Relaxed structures from a DFT study of MoH2Cp adsorbed on Mo(110)

They can include metastable forms and reference structures, such as a clean host or a free molecule. Learned potentials proposed many of the starting structures, and made any amorphous part.

A slab (C5H7Mo65), relaxed in rev-vdW-DF2 with the first 32 atoms held:
77
Lattice="10.9074 0 0 -3.6358 10.2836 0 0 0 25" pbc="T T F"
Mo 0 0 6
Mo 2.727 0 6
Mo 5.454 0 6
Mo 8.181 0 6
Mo -0.909 2.571 6
Mo 1.818 2.571 6
Mo 4.545 2.571 6
Mo 7.272 2.571 6
Mo -1.818 5.142 6
Mo 0.909 5.142 6
Mo 3.636 5.142 6
Mo 6.363 5.142 6
Mo -2.727 7.713 6
Mo 0 7.713 6
Mo 2.727 7.713 6
Mo 5.454 7.713 6
Mo 0.909 1.285 8.226
Mo 3.636 1.285 8.226
Mo 6.363 1.285 8.226
Mo 9.089 1.285 8.226
Mo 0 3.856 8.226
Mo 2.727 3.856 8.226
Mo 5.454 3.856 8.226
Mo 8.181 3.856 8.226
Mo -0.909 6.427 8.226
Mo 1.818 6.427 8.226
Mo 4.545 6.427 8.226
Mo 7.272 6.427 8.226
Mo -1.818 8.998 8.226
Mo 0.909 8.998 8.226
Mo 3.636 8.998 8.226
Mo 6.363 8.998 8.226
Mo 8.194 0.018 10.446
Mo 0.898 5.123 10.447
Mo 0.007 -0.001 10.466
Mo 5.462 0.003 10.463
Mo -0.909 2.571 10.468
Mo 1.821 2.565 10.466
Mo 4.546 2.572 10.452
Mo 7.266 2.576 10.465
Mo 3.627 5.139 10.467
Mo 6.355 5.147 10.457
Mo 9.083 5.145 10.465
Mo -2.727 7.711 10.452
Mo 0 7.704 10.464
Mo 2.72 7.717 10.47
Mo 5.454 7.722 10.467
Mo -0.901 10.278 10.46
Mo 0.903 1.29 12.606
Mo 3.647 1.272 12.6
Mo 6.35 1.317 12.607
Mo 9.093 1.296 12.59
Mo 2.74 3.813 12.598
Mo -0.008 3.851 12.59
Mo 5.444 3.872 12.61
Mo 8.18 3.856 12.604
Mo -0.942 6.428 12.607
Mo 1.759 6.393 12.646
Mo 7.253 6.431 12.61
Mo -1.804 8.991 12.599
Mo 6.408 9.001 12.598
Mo 3.651 9.069 12.639
Mo 4.578 6.403 12.662
Mo 0.903 8.999 12.706
H 3.026 6.034 14.103
H 4.418 7.995 14.095
Mo 2.574 7.831 14.581
H 0.14 9.361 15.611
C 1.024 8.844 15.981
H 6.184 0.207 16.122
H 0.293 6.738 16.283
C 2.286 9.449 16.285
C 1.094 7.467 16.368
C 3.13 8.444 16.837
C 2.401 7.227 16.89
H 4.169 8.576 17.13
H 2.783 6.27 17.236

A slab (C5H7Mo65), relaxed in rev-vdW-DF2 with the first 32 atoms held:
77
Lattice="10.9074 0 0 -3.6358 10.2836 0 0 0 25" pbc="T T F"
Mo 0 0 6
Mo 2.727 0 6
Mo 5.454 0 6
Mo 8.181 0 6
Mo -0.909 2.571 6
Mo 1.818 2.571 6
Mo 4.545 2.571 6
Mo 7.272 2.571 6
Mo -1.818 5.142 6
Mo 0.909 5.142 6
Mo 3.636 5.142 6
Mo 6.363 5.142 6
Mo -2.727 7.713 6
Mo 0 7.713 6
Mo 2.727 7.713 6
Mo 5.454 7.713 6
Mo 0.909 1.285 8.226
Mo 3.636 1.285 8.226
Mo 6.363 1.285 8.226
Mo 9.089 1.285 8.226
Mo 0 3.856 8.226
Mo 2.727 3.856 8.226
Mo 5.454 3.856 8.226
Mo 8.181 3.856 8.226
Mo -0.909 6.427 8.226
Mo 1.818 6.427 8.226
Mo 4.545 6.427 8.226
Mo 7.272 6.427 8.226
Mo -1.818 8.998 8.226
Mo 0.909 8.998 8.226
Mo 3.636 8.998 8.226
Mo 6.363 8.998 8.226
Mo 7.285 2.59 10.44
Mo -0.012 7.696 10.446
Mo 0 0.001 10.452
Mo 8.185 0.008 10.457
Mo -0.9 2.57 10.464
Mo 1.826 2.566 10.458
Mo 4.551 2.578 10.457
Mo -1.816 5.144 10.469
Mo 0.915 5.136 10.467
Mo 3.636 5.142 10.452
Mo 6.359 5.15 10.465
Mo 2.713 7.714 10.474
Mo 5.446 7.719 10.459
Mo 8.173 7.717 10.468
Mo -0.904 10.271 10.473
Mo 1.813 10.278 10.474
Mo 0.907 1.28 12.608
Mo 6.395 1.331 12.608
Mo 9.123 1.283 12.605
Mo 2.741 3.823 12.611
Mo -0.003 3.856 12.604
Mo 5.44 3.888 12.604
Mo 8.182 3.858 12.585
Mo -0.915 6.418 12.589
Mo 1.827 6.39 12.595
Mo 4.54 6.425 12.608
Mo 7.272 6.425 12.604
Mo -1.856 8.995 12.595
Mo 6.326 9 12.611
Mo 3.602 1.307 12.671
Mo 0.881 8.959 12.695
Mo 3.664 8.976 12.671
H 2.2 8.605 14.113
H 0.086 10.076 14.103
Mo 5.521 0.127 14.602
H 6.099 2.989 15.729
H 8.157 1.246 15.87
C 7.125 1.039 16.142
C 6.037 1.956 16.063
C 4.862 1.292 16.521
H 3.868 1.727 16.585
C 2.99 10.09 16.652
H 3.574 9.188 16.819
C 1.593 10.246 16.903
H 0.924 9.485 17.297

A slab (C5H7Mo65), relaxed in rev-vdW-DF2 with the first 32 atoms held:
77
Lattice="10.9074 0 0 -3.6358 10.2836 0 0 0 25" pbc="T T F"
Mo 0 0 6
Mo 2.727 0 6
Mo 5.454 0 6
Mo 8.181 0 6
Mo -0.909 2.571 6
Mo 1.818 2.571 6
Mo 4.545 2.571 6
Mo 7.272 2.571 6
Mo -1.818 5.142 6
Mo 0.909 5.142 6
Mo 3.636 5.142 6
Mo 6.363 5.142 6
Mo -2.727 7.713 6
Mo 0 7.713 6
Mo 2.727 7.713 6
Mo 5.454 7.713 6
Mo 0.909 1.285 8.226
Mo 3.636 1.285 8.226
Mo 6.363 1.285 8.226
Mo 9.089 1.285 8.226
Mo 0 3.856 8.226
Mo 2.727 3.856 8.226
Mo 5.454 3.856 8.226
Mo 8.181 3.856 8.226
Mo -0.909 6.427 8.226
Mo 1.818 6.427 8.226
Mo 4.545 6.427 8.226
Mo 7.272 6.427 8.226
Mo -1.818 8.998 8.226
Mo 0.909 8.998 8.226
Mo 3.636 8.998 8.226
Mo 6.363 8.998 8.226
Mo 0.006 0.011 10.45
Mo -0.897 2.587 10.444
Mo 1.82 2.573 10.449
Mo 2.697 7.689 10.435
Mo 8.164 0.016 10.47
Mo 4.562 2.563 10.468
Mo 7.288 2.574 10.467
Mo 0.908 5.138 10.469
Mo 3.639 5.133 10.461
Mo 6.366 5.139 10.456
Mo 9.084 5.148 10.472
Mo -0.006 7.701 10.453
Mo 5.441 7.707 10.46
Mo 8.178 7.714 10.455
Mo -0.892 10.272 10.467
Mo 1.821 10.273 10.492
Mo 0.936 1.281 12.6
Mo 3.589 1.344 12.606
Mo 9.08 1.344 12.645
Mo 0.008 3.854 12.584
Mo 2.73 3.864 12.606
Mo 5.467 3.862 12.592
Mo 8.179 3.863 12.618
Mo -0.915 6.43 12.598
Mo 1.814 6.428 12.585
Mo 4.562 6.394 12.613
Mo 7.276 6.437 12.617
Mo -1.848 8.994 12.583
Mo 3.626 8.942 12.662
Mo 0.935 8.969 12.73
Mo 6.434 8.973 12.655
Mo 6.351 1.288 12.785
H 4.943 8.431 14.016
H 9.896 0.209 14.056
Mo 8.019 0.001 14.506
C 4.667 0.603 14.528
H 3.784 1.304 14.686
C 0.835 9.501 14.998
H -0.147 9.02 15.064
C 5.942 1.082 15.163
H 6.035 2.123 15.479
C 1.898 9.163 15.857
C 2.762 10.272 16.031
H 1.997 8.211 16.379
H 7.047 0.119 16.907

A slab (C5H7Mo65), relaxed in rev-vdW-DF2 with the first 32 atoms held:
77
Lattice="10.9074 0 0 -3.6358 10.2836 0 0 0 25" pbc="T T F"
Mo 0 0 6
Mo 2.727 0 6
Mo 5.454 0 6
Mo 8.181 0 6
Mo -0.909 2.571 6
Mo 1.818 2.571 6
Mo 4.545 2.571 6
Mo 7.272 2.571 6
Mo -1.818 5.142 6
Mo 0.909 5.142 6
Mo 3.636 5.142 6
Mo 6.363 5.142 6
Mo -2.727 7.713 6
Mo 0 7.713 6
Mo 2.727 7.713 6
Mo 5.454 7.713 6
Mo 0.909 1.285 8.226
Mo 3.636 1.285 8.226
Mo 6.363 1.285 8.226
Mo 9.089 1.285 8.226
Mo 0 3.856 8.226
Mo 2.727 3.856 8.226
Mo 5.454 3.856 8.226
Mo 8.181 3.856 8.226
Mo -0.909 6.427 8.226
Mo 1.818 6.427 8.226
Mo 4.545 6.427 8.226
Mo 7.272 6.427 8.226
Mo -1.818 8.998 8.226
Mo 0.909 8.998 8.226
Mo 3.636 8.998 8.226
Mo 6.363 8.998 8.226
Mo 5.466 0.017 10.446
Mo 9.076 5.122 10.44
Mo 2.741 -0.001 10.473
Mo -0.905 2.563 10.464
Mo 1.817 2.571 10.452
Mo 4.538 2.577 10.467
Mo 7.27 2.569 10.469
Mo 0.903 5.135 10.457
Mo 3.627 5.147 10.459
Mo 6.354 5.143 10.464
Mo 0.004 7.719 10.474
Mo 2.721 7.726 10.474
Mo 5.454 7.712 10.452
Mo 8.176 7.705 10.457
Mo -3.628 10.277 10.458
Mo 4.552 10.28 10.467
Mo 0.913 1.289 12.608
Mo 3.626 1.322 12.595
Mo 6.369 1.295 12.589
Mo 9.089 1.288 12.604
Mo 0.014 3.825 12.605
Mo 2.713 3.89 12.611
Mo 5.456 3.857 12.604
Mo 8.179 3.854 12.585
Mo -0.941 6.382 12.608
Mo 4.546 6.433 12.608
Mo 7.238 6.43 12.605
Mo 3.674 9.002 12.595
Mo 6.399 8.996 12.611
Mo 1.85 6.408 12.671
Mo -1.849 9.023 12.671
Mo 0.937 9.037 12.696
H 1.715 7.914 14.111
H -0.383 9.407 14.106
Mo -0.09 7.599 14.602
H -0.339 4.73 15.833
H 8.283 6.165 15.751
C -0.448 5.772 16.12
C -1.653 6.531 16.075
C -1.368 7.845 16.547
C 0.585 6.614 16.623
H -2.083 8.659 16.635
H 1.624 6.328 16.77
C 0.016 7.894 16.905
H 0.545 8.757 17.303

A slab (C5H7Mo65), relaxed in rev-vdW-DF2 with the first 32 atoms held:
77
Lattice="10.9074 0 0 -3.6358 10.2836 0 0 0 25" pbc="T T F"
Mo 0 0 6
Mo 2.727 0 6
Mo 5.454 0 6
Mo 8.181 0 6
Mo -0.909 2.571 6
Mo 1.818 2.571 6
Mo 4.545 2.571 6
Mo 7.272 2.571 6
Mo -1.818 5.142 6
Mo 0.909 5.142 6
Mo 3.636 5.142 6
Mo 6.363 5.142 6
Mo -2.727 7.713 6
Mo 0 7.713 6
Mo 2.727 7.713 6
Mo 5.454 7.713 6
Mo 0.909 1.285 8.226
Mo 3.636 1.285 8.226
Mo 6.363 1.285 8.226
Mo 9.089 1.285 8.226
Mo 0 3.856 8.226
Mo 2.727 3.856 8.226
Mo 5.454 3.856 8.226
Mo 8.181 3.856 8.226
Mo -0.909 6.427 8.226
Mo 1.818 6.427 8.226
Mo 4.545 6.427 8.226
Mo 7.272 6.427 8.226
Mo -1.818 8.998 8.226
Mo 0.909 8.998 8.226
Mo 3.636 8.998 8.226
Mo 6.363 8.998 8.226
Mo 5.466 0.017 10.446
Mo 9.076 5.122 10.44
Mo 2.741 -0.001 10.473
Mo -0.905 2.563 10.464
Mo 1.817 2.571 10.452
Mo 4.538 2.577 10.468
Mo 7.27 2.569 10.469
Mo 0.903 5.135 10.458
Mo 3.627 5.147 10.459
Mo 6.354 5.143 10.465
Mo 0.004 7.719 10.474
Mo 2.721 7.726 10.474
Mo 5.454 7.712 10.452
Mo 8.176 7.705 10.457
Mo -3.628 10.278 10.458
Mo 4.552 10.28 10.467
Mo 0.912 1.29 12.608
Mo 3.626 1.322 12.595
Mo 6.369 1.294 12.589
Mo 9.089 1.288 12.604
Mo 0.013 3.826 12.605
Mo 2.712 3.891 12.611
Mo 5.456 3.857 12.604
Mo 8.179 3.854 12.585
Mo -0.942 6.382 12.608
Mo 4.544 6.433 12.608
Mo 7.237 6.43 12.604
Mo 3.674 9.002 12.595
Mo 6.398 8.997 12.611
Mo 1.847 6.409 12.671
Mo -1.851 9.024 12.671
Mo 0.937 9.037 12.696
H 1.702 7.909 14.116
H -0.382 9.42 14.101
Mo -0.108 7.612 14.602
H 8.223 6.245 15.744
H -0.436 4.754 15.84
C -0.52 5.8 16.124
C -1.706 6.588 16.07
C -1.391 7.896 16.54
C 0.531 6.617 16.629
H -2.086 8.728 16.621
H 1.561 6.307 16.782
C -0.007 7.913 16.904
H 0.54 8.763 17.302

A slab (C5H7Mo65), relaxed in rev-vdW-DF2 with the first 32 atoms held:
77
Lattice="10.9074 0 0 -3.6358 10.2836 0 0 0 25" pbc="T T F"
Mo 0 0 6
Mo 2.727 0 6
Mo 5.454 0 6
Mo 8.181 0 6
Mo -0.909 2.571 6
Mo 1.818 2.571 6
Mo 4.545 2.571 6
Mo 7.272 2.571 6
Mo -1.818 5.142 6
Mo 0.909 5.142 6
Mo 3.636 5.142 6
Mo 6.363 5.142 6
Mo -2.727 7.713 6
Mo 0 7.713 6
Mo 2.727 7.713 6
Mo 5.454 7.713 6
Mo 0.909 1.285 8.226
Mo 3.636 1.285 8.226
Mo 6.363 1.285 8.226
Mo 9.089 1.285 8.226
Mo 0 3.856 8.226
Mo 2.727 3.856 8.226
Mo 5.454 3.856 8.226
Mo 8.181 3.856 8.226
Mo -0.909 6.427 8.226
Mo 1.818 6.427 8.226
Mo 4.545 6.427 8.226
Mo 7.272 6.427 8.226
Mo -1.818 8.998 8.226
Mo 0.909 8.998 8.226
Mo 3.636 8.998 8.226
Mo 6.363 8.998 8.226
Mo 4.563 2.599 10.435
Mo 0.926 5.151 10.437
Mo 8.173 7.686 10.43
Mo 4.525 10.275 10.446
Mo 2.708 0.007 10.462
Mo 5.455 0.014 10.467
Mo 10 2.542 10.461
Mo 1.825 2.578 10.495
Mo 7.279 2.57 10.469
Mo -1.81 5.125 10.472
Mo 3.641 5.144 10.472
Mo 6.367 5.141 10.472
Mo -0.012 7.708 10.461
Mo 2.724 7.72 10.47
Mo 5.445 7.708 10.475
Mo 7.261 10.257 10.454
Mo 6.397 1.288 12.611
Mo 9.113 1.321 12.642
Mo 5.46 3.85 12.594
Mo 2.735 3.851 12.646
Mo 8.176 3.862 12.634
Mo -0.889 6.447 12.607
Mo 4.542 6.419 12.608
Mo 7.293 6.42 12.591
Mo 1.83 6.469 12.588
Mo 3.636 9.011 12.619
Mo 6.359 8.964 12.573
Mo 3.663 1.319 12.652
Mo 0.032 3.943 12.663
Mo -1.838 8.994 12.685
Mo 0.951 8.98 12.681
Mo 0.847 1.243 12.782
H 4.506 0.259 14.074
H -0.523 8.615 14.109
Mo 2.567 0.172 14.506
C 10.276 1.617 14.648
C 9.63 2.988 14.564
C 1.049 3.318 14.758
C -0.232 3.989 14.837
C 0.836 1.843 14.868
H 8.639 3.15 15.023
H 9.801 0.823 15.236
H 1.966 3.777 15.157
H -0.423 4.927 15.359
H 1.282 1.345 15.787
